Relaxed surfaces of ScV3O9 (C2/c)

Miller indices refer to the conventional cell with roughly a = 14.7 Å, b = 7.3 Å, c = 10.5 Å, beta = 126.2°. A slab's termination, or an adsorbate's site, needn't be the most stable one. Unless it was free, the lattice is the bulk crystal's, which may come from another functional.

A (111) slab (54 O, 6 Sc and 18 V atoms), relaxed in r2SCAN+rVV10 with the first 31 atoms held:
78
Lattice="7.9491 0 0 2.1434 12.2181 0 0 0 28.6765" pbc="T T F"
O 4.967 0.697 11.737
O 4.672 6.371 12.101
O 7.429 8.459 12.195
O 2.237 10.548 12.288
O 7.748 4.003 12.652
O 2.345 5.485 13.171
V 4.935 0.606 13.389
V 3.89 5.979 13.505
O 3.263 0.537 13.928
V 7.647 8.152 13.913
O 7.895 11.477 13.897
O 5.687 2.032 14.088
O 0.485 0.539 14.232
O 7.704 6.522 14.188
O 4.766 4.701 14.338
Sc 8.74 4.701 14.338
Sc 9.812 10.81 14.338
O 9.046 8.862 14.444
O 1.827 2.88 14.489
O 3.844 7.37 14.588
O 6.268 8.865 14.749
V 1.884 1.25 14.764
O 3.78 10.142 14.78
V 5.641 3.422 15.171
V 4.597 8.796 15.287
O 7.186 3.917 15.505
O 1.784 5.398 16.024
O 9.437 11.072 16.388
O 2.102 0.942 16.482
O 4.86 3.031 16.576
O 4.564 8.704 16.939
O 2.728 8.186 7.732
O 7.825 1.706 8.07
O 3.919 4.135 8.825
O 5.716 0.337 9.023
V 7.283 0.917 9.324
V 2.493 7.969 9.278
O 8.68 8.108 9.693
O 2.562 11.752 9.715
O 3.153 1.582 9.767
O 3.141 6.503 9.764
O 6.028 7.341 9.94
O 6.665 10.01 9.943
V 3.128 3.273 10.007
Sc 4.855 5.5 10.141
Sc 6.245 12.076 10.068
O 6.721 4.626 10.181
O 3.463 9.189 10.203
O 1.422 3.83 10.315
V 7.14 8.475 10.384
O 7.308 1.984 10.782
V 3.239 10.729 10.941
V 7.791 3.652 10.99
O 4.033 3.844 11.301
O 4.724 11.359 11.354
O 7.063 10.219 17.481
V 1.891 5.809 17.602
V 8.518 10.973 17.743
O 2.238 7.565 17.763
V 2.155 0.736 18.202
O 6.025 0.326 18.428
Sc 4.406 3.351 18.432
O 3.12 4.928 18.37
O 8.313 5.646 18.445
Sc 5.443 9.443 18.501
O 4.631 11.365 18.616
O 3.34 1.749 18.84
O 0.657 1.334 18.857
O 9.455 10.038 18.957
O 6.695 7.988 19.2
V 2.273 8.507 19.23
O 6.124 2.993 19.334
V 6.919 1.476 19.471
O 3.826 8.74 19.717
V 7.738 6.776 19.758
O 1.334 7.593 20.363
O 7.044 5.965 20.914
O 6.862 0.972 20.963
